Relaxed crystal structures

BaMgAsF (P4/nmm), relaxed in r2SCAN:
{"group": "P4/nmm", "origin": 2, "cell": {"a": 4.397, "c": 9.605}, "sites": [["Mg", "2a", 0.75, 0.25, 0], ["Ba", "2c", 0.25, 0.25, 0.346], ["As", "2c", 0.25, 0.25, 0.8401], ["F", "2b", 0.75, 0.25, 0.5]]}

BaCaAsF (P4/nmm), relaxed in r2SCAN:
{"group": "P4/nmm", "origin": 2, "cell": {"a": 4.755, "c": 9.478}, "sites": [["Ca", "2a", 0.75, 0.25, 0], ["Ba", "2c", 0.25, 0.25, 0.3696], ["As", "2c", 0.25, 0.25, 0.8216], ["F", "2b", 0.75, 0.25, 0.5]]}

CsBaPoF (P4/nmm), relaxed in r2SCAN:
{"group": "P4/nmm", "origin": 2, "cell": {"a": 5.066, "c": 11.174}, "sites": [["Cs", "2a", 0.75, 0.25, 0], ["Ba", "2c", 0.25, 0.25, 0.4067], ["Po", "2c", 0.25, 0.25, 0.7524], ["F", "2b", 0.75, 0.25, 0.5]]}

NaBaSeF (P4/nmm), relaxed in r2SCAN:
{"group": "P4/nmm", "origin": 2, "cell": {"a": 4.437, "c": 9.86}, "sites": [["Na", "2a", 0.75, 0.25, 0], ["Ba", "2c", 0.25, 0.25, 0.3522], ["Se", "2c", 0.25, 0.25, 0.8143], ["F", "2b", 0.75, 0.25, 0.5]]}
